Relaxed structures from a DFT study of the reaction HCOOH* + Br* → HCOO* + HBr* on Mo(110) precovered with 5.3 Br per nm²

They can include metastable forms and reference structures, such as a clean host or a free molecule. Learned potentials proposed many of the starting structures, and made any amorphous part.

A slab (Br6Mo64), relaxed in rev-vdW-DF2 with the first 32 atoms held:
70
Lattice="10.9074 0 0 -3.6358 10.2836 0 0 0 25" pbc="T T F"
Mo 0 0 6
Mo 2.727 0 6
Mo 5.454 0 6
Mo 8.181 0 6
Mo -0.909 2.571 6
Mo 1.818 2.571 6
Mo 4.545 2.571 6
Mo 7.272 2.571 6
Mo -1.818 5.142 6
Mo 0.909 5.142 6
Mo 3.636 5.142 6
Mo 6.363 5.142 6
Mo -2.727 7.713 6
Mo 0 7.713 6
Mo 2.727 7.713 6
Mo 5.454 7.713 6
Mo 0.909 1.285 8.226
Mo 3.636 1.285 8.226
Mo 6.363 1.285 8.226
Mo 9.089 1.285 8.226
Mo 0 3.856 8.226
Mo 2.727 3.856 8.226
Mo 5.454 3.856 8.226
Mo 8.181 3.856 8.226
Mo -0.909 6.427 8.226
Mo 1.818 6.427 8.226
Mo 4.545 6.427 8.226
Mo 7.272 6.427 8.226
Mo -1.818 8.998 8.226
Mo 0.909 8.998 8.226
Mo 3.636 8.998 8.226
Mo 6.363 8.998 8.226
Mo 2.728 0.019 10.432
Mo 4.539 2.557 10.426
Mo 6.345 5.139 10.447
Mo 5.45 7.693 10.438
Mo 4.569 10.277 10.446
Mo 10.903 0.004 10.463
Mo 1.808 2.594 10.46
Mo 7.278 2.552 10.477
Mo 9.993 2.566 10.499
Mo -1.815 5.141 10.471
Mo 0.925 5.137 10.453
Mo 3.625 5.142 10.476
Mo -2.724 7.72 10.473
Mo 0.006 7.716 10.485
Mo 2.73 7.721 10.464
Mo 1.831 10.278 10.473
Mo 0.969 1.211 12.569
Mo 3.633 1.273 12.607
Mo 6.367 1.3 12.561
Mo 2.796 3.794 12.577
Mo 8.135 3.9 12.561
Mo -0.854 6.368 12.578
Mo 4.543 6.454 12.579
Mo 3.667 8.965 12.643
Mo 6.288 9.033 12.574
Mo 0.823 9.078 12.609
Mo 5.479 3.846 12.651
Mo -0.012 3.882 12.738
Mo 1.829 6.435 12.719
Mo 7.272 6.448 12.712
Mo -1.798 8.962 12.689
Mo 9.086 1.31 12.766
Br 10.661 0.108 14.726
Br 2.129 8.325 14.75
Br 9.171 3.203 14.811
Br 1.681 4.625 14.765
Br 5.63 5.476 14.768
Br -1.968 7.234 14.773
